Relaxed structures from a DFT study of an O vacancy near the interface of amorphous HfO2 on amorphous In3GaZn2O8

They can include metastable forms and reference structures, such as a clean host or a free molecule. Learned potentials proposed many of the starting structures, and made any amorphous part.

A reaction's end (Ga10H2Hf40In30O159Zn20, charge +2), relaxed in r2SCAN:
261
Lattice="11 0 0 0 11 0 0 0 26.6804" pbc="T T T"
O 4.346 5.723 0.315
In 1.73 9.252 0.303
O 5.089 10.968 0.51
Ga 0.823 4.077 0.744
O 3.484 8.246 0.724
O 10.496 5.381 0.897
In 9.622 1.822 0.974
Zn 5.078 1.841 1.088
O 0.403 7.771 1.129
O 7.001 5.267 1.414
Zn 6.899 7.362 1.431
O 7.426 9.654 1.49
O 8.849 7.329 1.564
In 9.628 9.369 1.814
O 0.562 2.604 1.897
O 0.712 10.189 1.938
O 1.933 5.029 1.992
In 4.851 9.491 1.989
In 1.847 0.947 2.091
In 3.664 6.475 2.107
In 8.877 5.256 2.335
Zn 7.236 0.372 2.381
O 3.565 2.144 2.411
Ga 0.741 6.448 2.415
O 9.246 0.386 2.488
O 6.418 2.233 2.525
Zn 5.936 4.088 2.472
O 9.132 3.189 2.757
O 5.387 7.585 2.755
O 3.131 10.392 2.972
Zn 3.03 3.776 3.317
O 2.133 7.318 3.295
O 4.598 4.999 3.466
O 5.785 10.668 3.576
O 10.512 5.894 3.663
Zn 4.279 0.865 3.822
In 1.564 9.214 3.773
O 10.282 9.067 3.906
Zn 7.76 2.425 3.976
In 10.977 3.415 3.977
O 0.704 1.282 4.23
O 7.888 5.616 4.224
In 9.967 0.114 4.532
In 5.765 6.568 4.666
In 9.242 7.358 4.693
O 1.854 3.883 4.825
O 8.019 0.669 4.941
O 7.28 8.078 4.883
In 6.647 9.92 5.368
O 3.515 1.374 5.458
O 9.78 3.654 5.642
O 7.047 3.08 5.668
O 3.858 6.889 5.733
Ga 8.072 4.644 5.845
O 1.874 9.178 5.83
In 1.552 1.323 6.209
In 2.609 5.246 6.229
O 6.304 5.476 6.347
O 4.747 9.707 6.372
O 10.722 0.089 6.517
O 9.882 7.989 6.556
Ga 3.4 8.431 6.616
Ga 4.248 0.429 6.873
Zn 5.482 3.572 6.854
In 7.63 1.434 6.962
Zn 0.315 9.205 6.981
O 7.488 10.362 7.225
O 5.566 1.562 7.414
O 8.804 5.363 7.418
O 0.993 5.574 7.441
O 3.801 4.184 7.502
In 10.545 4.021 7.671
O 2.709 0.373 7.851
O 0.849 2.334 7.928
Ga 9.122 7.105 7.935
O 9.072 2.336 8.092
Zn 6.432 6.045 8.145
O 2.966 8.095 8.422
In 10.332 0.603 8.562
O 6.349 4.059 8.778
O 7.523 7.591 8.75
O 0.521 9.767 8.872
Zn 1.394 6.7 8.978
In 7.035 9.715 9.121
O 10.387 7.045 9.277
Zn 5.406 1.321 9.421
Zn 2.106 2.054 9.382
In 4.342 4.451 9.543
In 2.632 9.948 9.462
O 4.923 10.393 9.607
O 7.273 1.17 9.719
O 9.077 10.048 9.739
In 8.012 3.353 9.763
O 10.024 4.273 9.797
O 5.318 6.404 9.753
O 3.989 2.454 9.906
O 2.668 5.642 10.185
Ga 10.517 8.804 10.265
O 10.443 1.244 10.512
O 2.298 0.524 10.743
In 3.73 7.373 10.656
O 1.311 7.928 10.727
Ga 9.779 5.935 10.785
In 6.977 7.082 11.026
O 1.644 3.019 11.187
O 7.979 5.282 11.167
O 6.601 9.11 11.166
In 8.556 0.584 11.256
O 9.146 7.684 11.331
In 10.604 3.077 11.604
O 3.486 9.16 11.612
Ga 5.102 10.144 11.575
Zn 0.753 0.401 11.847
O 8.492 2.712 11.777
In 3.546 1.958 11.954
O 4.036 4.087 12.114
In 2.042 4.859 12.076
O 10.828 9.696 12.062
O 5.41 0.903 12.249
O 10.87 5.279 12.171
O 5.25 6.811 12.467
In 1.371 8.352 12.781
Zn 8.066 4.257 12.896
O 8.074 10.716 13.048
O 10.782 1.513 13.149
In 9.127 8.81 13.097
Ga 4.988 5.15 13.226
O 2.26 6.495 13.443
O 2.571 1.01 13.575
O 5.178 9.866 13.679
O 6.405 4.146 13.792
O 1.193 3.914 13.947
O 10.686 7.587 13.928
Zn 5.802 8.036 13.928
O 7.666 7.701 14.006
Hf 6.351 0.42 14.196
Zn 3.359 10.389 14.325
O 9.236 4.697 14.379
Hf 0.076 5.671 14.368
Zn 9.733 0.723 14.65
Hf 1.131 2.052 14.675
O 2.232 8.787 14.72
O 4.342 5.316 14.996
O 5.215 1.952 15.093
O 8.051 0.441 15.407
Hf 3.119 6.962 15.372
O 0.449 10.962 15.379
Zn 8.32 6.741 15.48
O 10.341 2.437 15.673
Hf 5.81 3.902 15.744
O 4.885 7.975 15.661
O 1.529 5.84 15.945
O 2.455 2.366 16.198
O 5.838 10.774 16.184
Hf 9.218 3.95 16.343
O 7.051 5.405 16.346
O 10.028 6.011 16.264
O 3.11 10.732 16.295
O 7.488 2.812 16.424
Hf 1.358 9.741 16.598
Hf 4.333 1.214 16.825
O 7.635 7.937 17.015
Hf 5.8 8.934 17.168
Hf 7.775 0.92 17.324
O 4.616 3.444 17.345
O 2.512 7.813 17.331
O 10.818 8.316 17.375
O 0.147 4.098 17.533
O 9.495 10.666 17.601
Hf 0.648 6.455 17.674
Hf 2.064 3.331 17.865
O 8.658 4.614 18.249
O 5.922 1.28 18.318
Hf 7.082 6.026 18.295
Hf 9.027 8.808 18.289
O 5.317 7.369 18.415
O 1.294 10.705 18.447
O 9.198 1.98 18.453
O 4.491 9.878 18.524
O 7.23 10.03 18.511
O 3.339 1.886 18.669
O 2.169 5.143 18.78
O 0.852 2.183 19.123
Hf 10.524 0.488 19.157
Hf 10.156 3.652 19.288
O 6.049 4.798 19.336
Hf 3.598 8.133 19.339
Hf 5.242 3.004 19.425
O 10.678 5.833 19.509
O 8.357 7.163 19.46
O 1.467 7.706 19.753
O 10.012 9.493 19.962
Hf 5.894 10.69 20.027
Hf 2.5 0.676 20.082
O 6.851 2.446 20.495
Hf 1.511 5.792 20.646
O 4.505 1.037 20.72
H 9.939 1.936 20.701
O 3.603 6.572 20.66
O 2.692 9.72 20.721
O 8.879 4.331 20.851
O 5.08 9.049 20.924
O 0.59 0.219 20.995
O 0.36 3.952 21.113
Hf 9.282 6.405 21.142
O 4.363 3.684 21.166
Hf 0.691 9.076 21.202
O 7.351 10.697 21.364
H 9.609 4.113 21.485
O 2.287 1.95 21.707
O 0.054 7.017 21.856
Hf 0.346 2.105 22.131
Hf 7.303 3.465 22.05
O 8.034 7.656 22.065
Hf 4.372 5.522 22.241
O 6.407 5.272 22.349
O 2.216 5.624 22.537
Hf 3.895 9.139 22.594
Hf 4.122 2.142 22.67
Hf 8.204 9.565 22.663
O 1.952 8.551 22.81
O 10.222 9.418 22.785
O 8.879 5.409 23.04
O 4.171 0.041 23.119
O 8.893 2.632 23.151
O 6.154 2.33 23.274
O 4.776 7.37 23.273
O 4.024 4.056 23.625
O 0.632 0.652 23.741
O 0.445 3.215 23.823
Hf 7.269 6.619 23.812
Hf 1.36 6.868 23.863
O 8.646 10.944 24.229
O 7.274 8.667 24.254
Hf 9.734 4.205 24.522
O 3.215 1.842 24.575
Hf 7.545 1.665 24.686
Hf 10.516 10.225 24.71
O 6.141 0.184 24.918
O 10.933 5.89 24.899
O 3.753 9.193 24.853
O 5.771 5.794 24.98
O 2.807 6.292 25.052
Hf 4.123 0.11 25.277
Hf 1.18 1.864 25.318
O 0.591 8.486 25.25
O 8.02 3.523 25.387
O 8.416 6.258 25.469
Hf 3.856 4.285 25.607
Hf 4.493 7.374 25.603
Hf 7.27 9.887 26.113
O 10.842 0.537 26.216
O 10.569 3.107 26.181
O 9.28 9.143 26.209
O 2.15 3.508 26.279
Zn 6.753 4.663 26.293
O 5.294 3.122 26.353
Hf 10.028 7.105 26.362
O 2.388 0.301 26.513
O 7.945 0.976 26.615
O 6.064 8.262 26.553

A reaction's end (Ga10H2Hf40In30O159Zn20, charge +2), relaxed in r2SCAN:
261
Lattice="11 0 0 0 11 0 0 0 26.6804" pbc="T T T"
O 4.324 5.729 0.32
In 1.724 9.256 0.305
O 5.114 10.962 0.516
O 3.471 8.245 0.732
Ga 0.826 4.068 0.761
O 10.496 5.368 0.885
In 9.624 1.804 0.978
Zn 5.076 1.832 1.098
O 0.397 7.766 1.135
O 7.005 5.25 1.397
Zn 6.893 7.339 1.421
O 7.443 9.653 1.497
O 8.844 7.318 1.559
In 9.633 9.357 1.819
O 0.559 2.597 1.91
O 1.925 5.022 2.014
In 4.853 9.478 1.987
O 0.721 10.179 1.955
In 1.841 0.943 2.148
In 3.658 6.47 2.116
In 8.876 5.248 2.33
Zn 7.242 0.365 2.397
O 3.567 2.134 2.426
Zn 5.93 4.077 2.448
Ga 0.739 6.445 2.421
O 9.254 0.377 2.496
O 6.415 2.221 2.537
O 9.131 3.183 2.757
O 5.39 7.573 2.756
O 3.141 10.382 2.986
Zn 3.035 3.768 3.331
O 2.13 7.307 3.308
O 4.603 4.988 3.463
O 5.791 10.65 3.578
O 10.508 5.883 3.662
Zn 4.297 0.856 3.828
In 1.57 9.204 3.78
O 10.281 9.056 3.91
Zn 7.761 2.426 3.98
In 10.976 3.417 3.978
O 0.711 1.273 4.229
O 7.888 5.607 4.221
In 9.969 0.106 4.535
In 5.768 6.556 4.663
In 9.241 7.348 4.695
O 1.855 3.865 4.838
O 8.019 0.663 4.94
O 7.281 8.066 4.89
In 6.651 9.909 5.371
O 3.521 1.368 5.459
O 9.78 3.649 5.642
O 7.048 3.075 5.672
O 3.861 6.882 5.729
Ga 8.071 4.64 5.846
O 1.879 9.174 5.833
In 1.559 1.327 6.209
In 2.613 5.24 6.231
O 6.306 5.471 6.35
O 4.751 9.703 6.375
O 10.727 0.091 6.513
O 9.884 7.989 6.553
Ga 3.406 8.425 6.613
Ga 4.249 0.423 6.876
Zn 5.484 3.567 6.859
In 7.631 1.426 6.959
Zn 0.316 9.205 6.977
O 7.493 10.355 7.226
O 5.569 1.555 7.417
O 8.809 5.366 7.413
O 0.995 5.574 7.437
O 3.803 4.179 7.506
In 10.548 4.021 7.669
O 2.712 0.373 7.855
O 0.851 2.334 7.926
Ga 9.125 7.107 7.934
O 9.071 2.333 8.087
Zn 6.435 6.045 8.147
O 2.975 8.091 8.417
In 10.334 0.606 8.559
O 6.352 4.057 8.778
O 7.528 7.591 8.751
O 0.52 9.771 8.862
Zn 1.405 6.704 8.97
In 7.038 9.716 9.123
O 10.396 7.048 9.273
Zn 5.408 1.311 9.423
Zn 2.112 2.045 9.376
In 4.348 4.449 9.548
In 2.629 9.938 9.463
O 4.923 10.383 9.615
O 7.275 1.157 9.718
O 9.08 10.049 9.735
In 8.015 3.345 9.755
O 10.023 4.271 9.79
O 5.324 6.405 9.756
O 3.993 2.449 9.902
O 2.674 5.644 10.18
Ga 10.519 8.809 10.255
O 10.444 1.249 10.509
O 2.303 0.515 10.744
In 3.736 7.374 10.661
O 1.34 7.955 10.702
Ga 9.779 5.934 10.772
In 6.981 7.085 11.031
O 1.647 3.012 11.181
O 7.98 5.281 11.158
O 6.616 9.117 11.176
In 8.561 0.579 11.26
O 9.15 7.682 11.322
In 10.606 3.08 11.605
O 3.504 9.154 11.638
Ga 5.113 10.145 11.583
Zn 0.752 0.409 11.843
O 8.491 2.708 11.765
In 3.549 1.956 11.948
O 10.832 9.7 12.041
O 4.05 4.086 12.098
In 2.053 4.85 12.065
O 10.884 5.285 12.146
O 5.415 0.906 12.252
O 5.259 6.806 12.472
In 1.389 8.37 12.759
Zn 8.048 4.25 12.877
In 9.133 8.812 13.087
O 8.098 10.723 13.066
O 10.778 1.516 13.15
Ga 4.998 5.141 13.225
O 2.256 6.495 13.419
O 2.577 1.018 13.573
O 5.202 9.875 13.699
O 6.406 4.128 13.801
O 1.189 3.904 13.933
O 10.704 7.605 13.897
Zn 5.808 8.037 13.931
O 7.672 7.698 13.992
Hf 6.352 0.446 14.21
O 9.26 4.665 14.329
Hf 0.085 5.686 14.325
Zn 3.376 10.397 14.311
Zn 9.734 0.695 14.648
Hf 1.133 2.045 14.672
O 2.251 8.792 14.692
O 4.327 5.308 14.983
O 5.206 1.958 15.111
O 8.037 0.51 15.408
Hf 3.114 6.961 15.351
O 0.448 10.937 15.358
Zn 8.298 6.763 15.492
O 10.352 2.401 15.709
O 4.877 7.98 15.659
Hf 5.797 3.919 15.764
O 1.523 5.836 15.908
O 2.433 2.368 16.216
O 10.027 6.036 16.194
O 5.861 10.805 16.22
Hf 9.242 3.958 16.276
O 6.977 5.467 16.33
O 3.122 10.738 16.273
O 7.497 2.845 16.461
Hf 1.386 9.726 16.575
Hf 4.316 1.234 16.851
O 7.617 7.964 17.013
Hf 5.78 8.947 17.164
Hf 7.746 0.944 17.341
O 4.614 3.424 17.348
O 2.465 7.816 17.287
O 10.792 8.331 17.371
O 0.116 4.136 17.507
Hf 0.636 6.47 17.624
O 9.448 10.687 17.561
Hf 2.015 3.339 17.877
O 8.657 4.691 18.125
Hf 7.07 6.047 18.296
Hf 9.003 8.813 18.297
O 5.904 1.287 18.356
O 5.292 7.394 18.419
O 1.31 10.727 18.405
O 4.467 9.895 18.511
O 7.213 10.04 18.549
O 9.163 1.986 18.624
O 3.302 1.911 18.697
O 2.14 5.161 18.755
Hf 10.554 0.473 19.055
O 0.787 2.217 19.145
Hf 10.076 3.786 19.282
O 6.008 4.819 19.299
Hf 3.602 8.157 19.378
Hf 5.247 3.022 19.461
O 10.682 5.879 19.483
O 8.354 7.189 19.465
O 1.486 7.747 19.783
O 10.035 9.533 19.927
Hf 5.825 10.681 20.022
Hf 2.443 0.773 20.152
O 6.84 2.479 20.555
Hf 1.51 5.822 20.632
O 3.587 6.551 20.643
O 4.476 1.053 20.741
H 8.757 1.297 20.746
O 8.709 4.442 20.661
O 2.603 9.827 20.77
O 4.954 9.016 20.885
O 0.461 0.371 20.986
H 9.27 0.918 21.146
O 0.282 3.917 21.088
Hf 9.275 6.308 21.129
O 4.302 3.696 21.157
Hf 0.651 9.108 21.213
O 7.174 10.57 21.456
O 2.288 1.983 21.811
O 0.062 6.995 21.857
Hf 7.486 3.568 22.038
O 8.05 7.591 22.1
Hf 4.362 5.511 22.234
Hf 0.358 2.229 22.261
O 6.386 5.256 22.371
O 2.207 5.6 22.522
Hf 3.858 9.154 22.623
Hf 4.197 2.16 22.689
Hf 8.175 9.498 22.692
O 1.933 8.558 22.82
O 10.218 9.422 22.778
O 8.831 5.306 23.044
O 4.185 0.05 23.139
O 9.084 2.601 23.119
O 6.242 2.362 23.255
O 4.745 7.377 23.271
O 4.051 4.057 23.636
O 0.638 0.678 23.789
Hf 7.266 6.577 23.825
Hf 1.356 6.857 23.84
O 0.59 3.284 23.9
O 8.653 10.916 24.218
O 7.265 8.631 24.284
Hf 9.776 4.196 24.532
Hf 7.575 1.641 24.65
O 3.269 1.857 24.615
Hf 10.521 10.222 24.716
O 6.158 0.185 24.918
O 10.925 5.902 24.883
O 3.74 9.197 24.866
O 5.764 5.796 25.002
O 2.801 6.281 25.041
Hf 4.147 0.111 25.288
O 8.039 3.505 25.332
O 0.589 8.483 25.254
Hf 1.232 1.828 25.386
O 8.428 6.225 25.473
Hf 3.86 4.278 25.617
Hf 4.479 7.369 25.606
Hf 7.27 9.886 26.131
O 10.581 3.069 26.185
O 9.276 9.133 26.208
O 10.862 0.495 26.253
O 2.172 3.493 26.328
Zn 6.777 4.631 26.276
O 5.305 3.145 26.396
Hf 10.028 7.104 26.361
O 2.409 0.303 26.529
O 7.956 0.973 26.602
O 6.041 8.273 26.576

A reaction's end (Ga10H2Hf40In30O159Zn20, charge +2), relaxed in HSE06:
261
Lattice="11 0 0 0 11 0 0 0 26.6804" pbc="T T T"
O 4.326 5.775 0.324
In 1.72 9.257 0.296
O 5.093 10.992 0.517
O 3.484 8.289 0.719
Ga 0.828 4.077 0.759
O 10.494 5.381 0.878
In 9.645 1.808 0.976
Zn 5.086 1.858 1.113
O 0.408 7.781 1.12
O 7.04 5.286 1.404
Zn 6.902 7.375 1.411
O 8.857 7.355 1.545
O 7.44 9.682 1.472
In 9.624 9.386 1.809
O 0.592 2.586 1.899
O 0.713 10.2 1.93
In 1.882 0.942 2.026
O 1.932 5.059 1.974
In 4.849 9.515 1.985
In 3.668 6.512 2.114
In 8.902 5.271 2.341
Zn 7.232 0.378 2.4
O 3.571 2.14 2.437
Zn 5.954 4.115 2.443
Ga 0.746 6.466 2.409
O 9.248 0.397 2.489
O 6.457 2.262 2.516
O 5.389 7.616 2.747
O 9.178 3.208 2.765
O 3.119 10.398 2.955
Zn 3.038 3.808 3.283
O 2.134 7.354 3.268
O 4.616 5.028 3.436
O 10.497 5.966 3.644
O 5.766 10.68 3.582
In 1.549 9.233 3.75
Zn 4.231 0.849 3.857
O 10.267 9.091 3.898
Zn 7.784 2.444 3.975
In 0 3.374 4
O 7.902 5.628 4.225
O 0.675 1.286 4.285
In 9.952 0.116 4.535
In 5.762 6.578 4.661
In 9.229 7.382 4.679
O 1.854 3.968 4.767
O 8.011 0.666 4.936
O 7.269 8.09 4.873
In 6.627 9.92 5.362
O 3.469 1.325 5.503
O 9.804 3.681 5.642
O 7.074 3.088 5.675
O 3.839 6.892 5.711
Ga 8.09 4.655 5.842
O 1.856 9.215 5.799
In 2.599 5.248 6.222
In 1.527 1.195 6.253
O 6.317 5.492 6.33
O 4.735 9.702 6.361
O 10.677 0.046 6.531
O 9.887 7.937 6.55
Ga 3.374 8.438 6.587
Ga 4.244 0.408 6.912
In 7.621 1.429 6.95
Zn 5.503 3.583 6.853
Zn 0.3 9.177 6.979
O 7.451 10.368 7.219
O 5.563 1.565 7.399
O 8.806 5.329 7.438
O 3.822 4.22 7.481
O 1.014 5.521 7.475
In 10.557 3.984 7.67
O 2.715 0.315 7.899
O 0.843 2.279 7.927
Ga 9.146 7.06 7.941
O 9.073 2.305 8.073
Zn 6.431 6.034 8.14
O 2.916 8.091 8.37
In 10.306 0.581 8.571
O 7.542 7.568 8.741
O 6.347 4.063 8.788
O 0.488 9.754 8.875
Zn 1.435 6.699 8.982
In 7.036 9.676 9.103
O 10.409 7.027 9.287
Zn 5.414 1.329 9.412
Zn 2.111 1.991 9.383
In 4.327 4.45 9.511
In 2.603 9.867 9.503
O 4.984 10.395 9.584
O 7.28 1.234 9.735
In 8.019 3.345 9.748
O 9.046 10.049 9.74
O 10.017 4.247 9.79
O 5.305 6.396 9.757
O 3.984 2.462 9.908
O 2.684 5.637 10.23
Ga 10.502 8.797 10.266
O 10.429 1.219 10.518
O 1.338 7.977 10.734
O 2.304 0.479 10.755
Ga 9.787 5.912 10.778
In 3.767 7.305 10.796
In 6.983 7.051 10.992
In 8.536 0.593 11.25
O 1.633 2.983 11.191
O 7.99 5.277 11.164
O 6.601 9.06 11.152
O 9.149 7.667 11.314
Ga 5.133 10.139 11.535
In 10.603 3.051 11.594
O 3.541 9.15 11.574
Zn 0.738 0.388 11.848
O 8.51 2.715 11.77
In 3.543 1.93 11.945
In 2.038 4.807 12.092
O 10.805 9.681 12.065
O 5.404 0.88 12.239
O 4.012 4.045 12.16
O 10.88 5.255 12.155
O 5.251 6.765 12.478
In 1.318 8.322 12.795
Zn 8.059 4.241 12.893
O 8.039 10.697 13.008
In 9.094 8.8 13.065
O 10.79 1.506 13.167
Ga 4.971 5.111 13.252
O 2.265 6.482 13.42
O 2.589 1.012 13.582
O 5.183 9.863 13.701
O 6.403 4.123 13.798
O 10.652 7.564 13.901
Zn 5.801 8.027 13.919
O 1.189 3.898 13.954
O 7.666 7.719 14.025
Hf 6.353 0.407 14.186
Hf 0.07 5.653 14.349
Zn 3.352 10.371 14.327
O 9.252 4.662 14.368
Zn 9.763 0.719 14.695
Hf 1.149 2.031 14.678
O 2.221 8.773 14.697
O 4.345 5.303 15.016
O 5.217 1.934 15.101
O 8.059 0.411 15.379
Hf 3.104 6.955 15.367
O 0.477 10.952 15.398
Zn 8.318 6.753 15.495
O 10.369 2.411 15.725
O 4.872 7.966 15.655
Hf 5.831 3.89 15.752
O 1.516 5.827 15.926
O 2.449 2.362 16.224
O 10.035 6.009 16.233
O 5.872 10.796 16.23
Hf 9.233 3.947 16.334
O 7.045 5.406 16.341
O 3.122 10.722 16.305
O 7.509 2.787 16.419
Hf 1.372 9.74 16.64
Hf 4.327 1.224 16.831
O 7.635 7.923 17.04
Hf 5.791 8.91 17.166
Hf 7.744 0.874 17.298
O 4.652 3.384 17.342
O 2.477 7.812 17.302
O 10.801 8.315 17.396
O 0.091 4.099 17.566
O 9.477 10.692 17.627
Hf 0.636 6.445 17.655
Hf 1.966 3.318 17.875
O 8.664 4.633 18.186
Hf 7.108 6.007 18.303
Hf 9.021 8.808 18.317
O 5.93 1.281 18.368
O 5.316 7.365 18.418
O 4.489 9.856 18.525
O 7.212 10.009 18.508
O 1.274 10.719 18.47
O 9.029 1.954 18.646
O 3.306 1.921 18.699
O 2.153 5.136 18.745
O 0.779 2.18 19.134
Hf 10.488 0.505 19.204
O 6.024 4.751 19.259
Hf 5.184 2.996 19.401
Hf 10.098 3.705 19.387
Hf 3.618 8.117 19.379
O 10.685 5.852 19.505
O 8.369 7.17 19.478
O 1.499 7.716 19.773
H 7.69 2.32 19.872
O 10.009 9.515 19.979
Hf 5.864 10.638 20.019
Hf 2.482 0.69 20.112
O 6.956 2.46 20.501
Hf 1.524 5.787 20.646
O 3.618 6.521 20.641
O 4.538 1.048 20.709
O 8.715 4.434 20.702
O 2.688 9.746 20.744
H 9.925 1.998 20.774
O 5.04 9.002 20.916
O 0.581 0.247 21.012
O 0.422 3.987 21.076
Hf 9.297 6.311 21.129
O 4.406 3.677 21.17
Hf 0.692 9.077 21.206
O 7.341 10.632 21.331
O 2.317 1.958 21.726
O 0.085 6.981 21.87
Hf 0.366 2.182 22.145
Hf 7.53 3.647 22.14
O 8.097 7.602 22.11
Hf 4.372 5.516 22.26
O 6.397 5.299 22.394
O 2.243 5.628 22.538
Hf 3.889 9.151 22.618
Hf 8.227 9.531 22.64
Hf 4.191 2.151 22.673
O 1.955 8.562 22.814
O 10.246 9.408 22.786
O 4.217 0.049 23.118
O 8.799 5.284 23.05
O 6.25 2.373 23.191
O 8.996 2.618 23.21
O 4.766 7.381 23.275
O 4.055 4.045 23.641
O 0.627 0.688 23.741
O 0.504 3.26 23.845
Hf 7.256 6.639 23.835
Hf 1.356 6.875 23.84
O 7.267 8.689 24.233
O 8.653 10.927 24.196
Hf 7.582 1.67 24.645
O 3.242 1.833 24.578
Hf 9.775 4.201 24.561
Hf 10.527 10.243 24.699
O 3.751 9.213 24.846
O 6.154 0.226 24.924
O 10.923 5.918 24.877
O 5.759 5.819 25.005
O 2.811 6.303 25.039
O 0.602 8.505 25.249
Hf 4.145 0.121 25.283
Hf 1.208 1.869 25.314
O 8.014 3.533 25.357
O 8.429 6.284 25.452
Hf 3.848 4.33 25.617
Hf 4.483 7.4 25.615
Hf 7.292 9.913 26.099
O 10.874 0.537 26.212
O 10.578 3.094 26.193
O 9.292 9.161 26.197
O 2.154 3.519 26.284
Zn 6.758 4.66 26.29
O 5.265 3.189 26.42
Hf 10.031 7.125 26.364
O 2.404 0.309 26.526
O 6.07 8.293 26.535
O 7.994 0.985 26.577
